Relaxed structures: PtAl with Cu on 6 of 12 Pt sites

The cell and atoms relaxed within their starting symmetry. The learned potential PET-MAD chose the sites of any additives.

The crystal (Al12Cu6Pt6), relaxed in r2SCAN:
24
Lattice="6.7935 0.0123 -0.0155 -3.3862 5.9369 0.0093 -0.0189 0.0022 8.3181" pbc="T T T"
Al 2.754 2.38 0.386
Al -1.741 4.151 0.4
Al 2.41 5.323 0.384
Cu -0.012 5.891 1.22
Al -0.02 1.969 1.542
Pt 1.61 3.772 2.327
Pt -2.675 5.599 2.289
Pt 4.421 2.498 2.391
Al 5.134 0.225 3.203
Al 2.312 1.39 3.17
Al -0.678 4.317 3.197
Cu -0.032 2.047 4.14
Al 3.411 3.985 4.203
Cu 4.097 1.584 5.097
Cu 1.017 4.527 5.084
Pt -1.638 5.812 5.129
Al 6.125 0.374 5.942
Al 1.661 2.221 6.034
Al -1.022 3.392 6.032
Pt 3.342 3.956 6.731
Al -0.017 5.937 7.058
Cu 1.063 0.672 7.95
Pt 5.132 1.71 7.863
Cu 0.622 3.622 7.98
